Relaxed surfaces of DySc2Ta3N6 (P63/mcm)

Miller indices refer to the conventional cell with roughly a = 5.4 Å, c = 10.7 Å. A slab's termination, or an adsorbate's site, needn't be the most stable one. Unless it was free, the lattice is the bulk crystal's, which may come from another functional.

A (11-20) slab (8 Dy, 48 N, 16 Sc and 24 Ta atoms), relaxed in r2SCAN:
96
Lattice="9.2986 0 0 0 10.7545 0 0 0 26.9771" pbc="T T F"
Ta 0 8.066 7.934
Ta 3.114 8.066 7.964
Ta 6.184 8.066 7.964
N 1.62 6.737 8.539
N 7.678 6.737 8.539
N 1.62 9.395 8.539
N 7.678 9.395 8.539
N 4.649 6.719 8.626
N 4.649 9.413 8.626
Dy 0 0.085 9.307
Dy 0 5.292 9.307
Sc 3.128 5.409 9.503
Sc 6.17 5.409 9.503
Sc 3.128 10.723 9.503
Sc 6.17 10.723 9.503
N 4.649 1.343 10.307
N 4.649 4.034 10.307
N 1.608 1.344 10.394
N 7.691 1.344 10.394
N 1.608 4.034 10.394
N 7.691 4.034 10.394
Ta 1.527 8.066 10.419
Ta 4.649 8.066 10.423
Ta 7.771 8.066 10.419
Ta 0 2.689 11.221
Ta 3.102 2.689 11.205
Ta 6.196 2.689 11.205
N 3.037 6.743 11.247
N 6.262 6.743 11.247
N 3.037 9.388 11.247
N 6.262 9.388 11.247
N 0 6.704 11.251
N 0 9.427 11.251
Sc 1.539 0.002 12.121
Sc 7.759 0.002 12.121
Sc 1.539 5.375 12.121
Sc 7.759 5.375 12.121
Dy 4.649 5.381 12.178
Dy 4.649 10.751 12.178
N 0 1.379 12.944
N 0 3.998 12.944
N 3.049 1.377 13.049
N 6.25 1.377 13.049
N 3.049 4 13.049
N 6.25 4 13.049
Ta 0 8.066 13.071
Ta 3.097 8.066 13.088
Ta 6.201 8.066 13.088
Ta 1.552 2.689 13.889
Ta 4.649 2.689 13.906
Ta 7.746 2.689 13.889
N 1.6 6.754 13.928
N 7.698 6.754 13.928
N 1.6 9.377 13.928
N 7.698 9.377 13.928
N 4.649 6.757 14.033
N 4.649 9.375 14.033
Dy 0 0.004 14.799
Dy 0 5.373 14.799
Sc 3.11 5.379 14.856
Sc 6.189 5.379 14.856
Sc 3.11 10.752 14.856
Sc 6.189 10.752 14.856
N 4.649 1.327 15.726
N 1.612 1.366 15.73
N 7.686 1.366 15.73
N 1.612 4.011 15.73
N 7.686 4.011 15.73
N 4.649 4.05 15.726
Ta 1.547 8.066 15.772
Ta 4.649 8.066 15.756
Ta 7.752 8.066 15.772
Ta 0 2.689 16.554
Ta 3.122 2.689 16.558
Ta 6.176 2.689 16.558
N 3.041 6.721 16.583
N 6.257 6.721 16.583
N 3.041 9.411 16.583
N 6.257 9.411 16.583
N 0 6.721 16.67
N 0 9.411 16.67
Sc 1.521 0.031 17.474
Sc 7.778 0.031 17.474
Sc 1.521 5.346 17.474
Sc 7.778 5.346 17.474
Dy 4.649 5.463 17.67
Dy 4.649 10.669 17.67
N 0 1.342 18.351
N 3.029 1.359 18.438
N 6.269 1.359 18.438
N 0 4.035 18.351
N 3.029 4.018 18.438
N 6.269 4.018 18.438
Ta 1.535 2.689 19.013
Ta 4.649 2.689 19.043
Ta 7.764 2.689 19.013

A (0001) slab (4 Dy, 24 N, 8 Sc and 12 Ta atoms), relaxed in r2SCAN:
48
Lattice="5.3685 0 0 0 9.2986 0 0 0 26.0945" pbc="T T F"
Dy 2.671 4.662 7.741
Sc 5.345 2.897 8.005
Sc 2.725 7.926 8.023
N 1.749 3.097 9.041
N 4.469 4.567 9.024
N 1.837 6.272 9.012
N 4.4 7.774 9.13
N 4.503 1.551 9.157
N 1.829 9.266 9.152
Ta 0.881 4.707 10.33
Ta 3.625 6.168 10.341
Ta 0.817 7.744 10.319
Ta 3.616 0.057 10.382
Ta 0.941 1.494 10.365
Ta 3.535 3.067 10.369
N 1.755 6.261 11.646
N 4.459 1.615 11.713
N 1.745 3.056 11.668
N 4.533 4.638 11.656
N 4.436 7.687 11.693
N 1.861 9.287 11.707
Sc 0.003 3.1 12.994
Dy 2.681 4.656 13.025
Sc 2.679 7.747 12.996
Sc 2.681 1.549 13.101
Sc 0.005 6.201 13.099
Dy 0.003 9.292 13.07
N 3.52 0.012 14.438
N 0.939 1.593 14.427
N 3.594 3.034 14.382
N 0.824 4.661 14.388
N 3.617 6.26 14.402
N 0.929 7.687 14.449
Ta 4.518 1.582 15.726
Ta 1.743 3.156 15.73
Ta 4.437 4.592 15.712
Ta 1.867 6.204 15.776
Ta 4.428 7.78 15.753
Ta 1.803 9.241 15.765
N 3.55 3.098 16.938
N 0.856 4.681 16.942
N 3.652 6.174 16.964
N 3.584 0.082 17.071
N 0.936 1.552 17.054
N 0.847 7.676 17.082
Sc 2.707 1.752 18.089
Sc 5.328 6.021 18.072
Dy 0.013 9.286 18.353

A (21-30) slab (12 Dy, 72 N, 24 Sc and 36 Ta atoms), relaxed in r2SCAN with the first 64 atoms held:
144
Lattice="10.7545 0 0 0 14.2038 0 0 0 27.646" pbc="T T F"
N 1.369 3.675 11.811
N 4.008 3.675 11.811
Ta 8.066 3.724 11.769
N 6.746 8.399 11.753
N 9.385 8.399 11.753
Ta 2.689 8.46 11.774
Sc 0 13.189 11.772
Sc 5.377 13.189 11.772
N 1.369 0.665 12.3
N 4.008 0.665 12.3
Ta 8.066 0.677 12.363
Ta 2.689 5.41 12.353
N 6.746 5.422 12.416
N 9.385 5.422 12.416
Dy 0 10.146 12.358
Dy 5.377 10.146 12.358
Ta 2.689 2.363 12.947
N 6.746 2.412 12.905
N 9.385 2.412 12.905
Sc 0 7.102 12.944
Sc 5.377 7.102 12.944
Ta 8.066 11.831 12.942
N 1.369 11.892 12.963
N 4.008 11.892 12.963
Sc 0 4.058 13.529
Sc 5.377 4.058 13.529
Ta 8.066 8.797 13.526
Ta 2.689 13.532 13.531
N 6.746 13.472 13.51
N 9.385 13.472 13.51
N 1.369 8.748 13.568
N 4.008 8.748 13.568
Dy 0 1.015 14.115
Dy 5.377 1.015 14.115
N 1.369 5.738 14.057
N 4.008 5.738 14.057
Ta 8.066 5.75 14.12
Ta 2.689 10.483 14.11
N 6.746 10.495 14.173
N 9.385 10.495 14.173
Ta 8.066 2.7 14.699
N 1.369 2.761 14.72
N 4.008 2.761 14.72
Ta 2.689 7.436 14.704
N 6.746 7.485 14.662
N 9.385 7.485 14.662
Sc 0 12.175 14.701
Sc 5.377 12.175 14.701
N 6.746 4.341 15.267
N 9.385 4.341 15.267
Ta 2.689 4.401 15.288
Sc 0 9.131 15.287
Sc 5.377 9.131 15.287
N 1.369 13.821 15.325
N 4.008 13.821 15.325
Ta 8.066 13.87 15.283
N 1.369 10.811 15.814
N 4.008 10.811 15.814
Ta 2.689 1.352 15.867
N 6.746 1.364 15.93
N 9.385 1.364 15.93
Dy 0 6.087 15.872
Dy 5.377 6.087 15.872
Ta 8.066 10.823 15.877
Ta 8.066 10.89 8
N 6.688 12.298 8.341
N 9.443 12.298 8.341
Ta 8.066 7.846 8.53
Dy 5.423 14.18 8.702
Dy 10.709 14.18 8.702
N 6.726 9.451 8.902
N 9.406 9.451 8.902
Ta 8.066 4.794 9.095
N 6.735 6.497 9.378
N 9.396 6.497 9.378
Sc 5.383 11.12 9.486
Sc 10.749 11.12 9.486
N 1.334 1.624 9.584
N 4.043 1.624 9.584
Ta 8.066 1.858 9.606
N 6.736 3.399 9.978
N 9.396 3.399 9.978
N 1.3 12.832 10.037
N 4.077 12.832 10.037
Ta 8.066 12.872 10.023
Ta 2.689 2.943 10.102
Sc 5.391 8.151 10.056
Sc 10.74 8.151 10.056
Dy 0.161 5.098 10.393
Dy 5.216 5.098 10.393
N 6.721 0.341 10.572
N 9.411 0.341 10.572
N 1.363 9.791 10.557
N 4.014 9.791 10.557
Ta 2.689 0.218 10.654
Ta 8.066 9.81 10.658
Sc 5.433 2.053 11.129
Sc 10.699 2.053 11.129
Ta 8.066 6.756 11.249
Ta 2.689 11.471 11.163
N 6.747 11.559 11.16
N 9.385 11.559 11.16
N 1.333 6.874 11.259
N 4.044 6.874 11.259
Ta 2.689 12.474 16.407
N 6.723 12.519 16.364
N 9.409 12.519 16.364
N 1.369 7.833 16.463
N 4.008 7.833 16.463
Ta 8.066 7.817 16.466
Sc 0.049 2.999 16.55
Sc 5.328 2.999 16.55
Ta 8.066 4.839 17.022
N 6.734 9.419 16.99
N 9.398 9.419 16.99
Ta 2.689 9.477 16.975
N 1.366 4.671 17.139
N 4.011 4.671 17.139
Sc 0.016 14.18 17.069
Sc 5.361 14.18 17.069
N 1.344 1.624 17.623
N 4.033 1.624 17.623
Ta 8.066 2.135 17.585
Ta 2.689 6.377 17.652
N 6.708 6.436 17.706
N 9.423 6.436 17.706
Dy 5.475 11.187 17.742
Dy 10.657 11.187 17.742
Ta 2.689 3.182 18.043
N 6.702 3.507 18.085
N 9.43 3.507 18.085
Sc 0.018 8.13 18.161
Sc 5.359 8.13 18.161
N 1.362 12.883 18.24
N 4.015 12.883 18.24
Ta 2.689 0.271 18.55
Sc 0 5.16 18.771
Sc 5.378 5.16 18.771
N 1.37 9.766 18.816
N 4.008 9.766 18.816
Ta 2.689 11.432 19.122
N 1.296 6.873 19.265
N 4.081 6.873 19.265
Ta 2.689 8.318 19.644

A (11-21) slab (8 Dy, 48 N, 16 Sc and 24 Ta atoms), relaxed in r2SCAN with the first 45 atoms held:
96
Lattice="9.2986 0 0 4.6493 11.0844 0 0 0 26.6853" pbc="T T F"
Ta 3.104 0.875 11.202
Ta 6.194 0.875 11.202
Ta 9.299 0.876 11.194
Sc 6.199 9.134 11.417
Dy 9.299 9.134 11.417
Sc 12.398 9.134 11.417
Ta 4.649 6.308 11.639
Ta 7.753 6.31 11.631
Ta 10.844 6.31 11.631
N 3.048 4.819 12.154
N 6.25 4.819 12.154
N 9.299 4.798 12.24
N 7.698 10.239 12.645
N 10.9 10.239 12.645
N 4.649 10.26 12.559
Sc 1.55 3.267 12.719
Dy 4.649 3.267 12.719
Sc 7.749 3.267 12.719
N 6.25 7.38 12.793
N 12.347 7.38 12.793
N 9.299 7.358 12.879
N 9.299 1.736 13.198
N 3.048 1.715 13.284
N 6.25 1.715 13.284
Ta 1.545 0.225 13.807
Ta 4.649 0.226 13.799
Ta 7.753 0.225 13.807
Dy 4.649 8.484 14.021
Sc 7.749 8.484 14.021
Sc 10.848 8.484 14.021
Ta 3.104 5.66 14.235
Ta 6.194 5.66 14.235
Ta 9.299 5.658 14.243
N 4.649 4.148 14.844
N 7.698 4.169 14.758
N 10.9 4.169 14.758
N 6.25 9.589 15.249
N 9.299 9.61 15.163
N 12.347 9.589 15.249
Sc 3.1 2.617 15.323
Sc 6.199 2.617 15.323
Dy 9.299 2.617 15.323
N 7.698 6.73 15.397
N 10.9 6.73 15.397
N 4.649 6.708 15.483
N 9.299 8.544 7.904
Dy 4.649 9.785 8.703
Sc 7.81 9.695 8.828
Sc 10.787 9.695 8.828
Ta 9.299 7.045 9.142
Ta 3.149 6.938 9.25
Ta 6.149 6.938 9.25
N 7.679 5.51 9.475
N 10.918 5.51 9.475
N 4.649 5.429 9.561
N 9.299 10.866 9.949
Dy 9.299 3.931 9.99
N 6.21 10.842 10.039
N 12.387 10.842 10.039
Sc 3.123 3.961 10.14
Sc 6.176 3.961 10.14
N 7.686 8.029 10.235
N 10.911 8.029 10.235
N 4.649 8.063 10.3
N 4.649 2.401 10.602
N 1.599 2.394 10.711
N 7.7 2.394 10.711
N 1.606 1.074 15.886
N 4.649 1.111 15.867
N 7.692 1.074 15.886
Ta 4.649 10.678 16.37
Ta 7.756 10.69 16.358
Ta 10.841 10.69 16.358
Ta 7.676 4.977 16.782
Ta 10.921 4.977 16.782
Ta 4.649 5.051 16.843
Sc 6.185 7.77 16.808
Dy 9.299 7.765 16.784
Sc 12.412 7.77 16.808
N 3.036 3.412 17.297
N 6.262 3.412 17.297
N 9.299 3.547 17.47
N 3.039 5.96 17.748
N 6.26 5.96 17.748
N 4.649 9.003 17.823
Sc 1.519 1.999 17.899
Sc 7.779 1.999 17.899
N 7.704 9.01 17.882
N 10.893 9.01 17.882
Dy 4.649 2.046 18.089
N 3.032 0.467 18.522
N 6.266 0.467 18.522
N 9.299 0.491 18.455
Ta 6.189 10.133 18.76
Ta 9.299 10.129 18.769
Ta 12.408 10.133 18.76
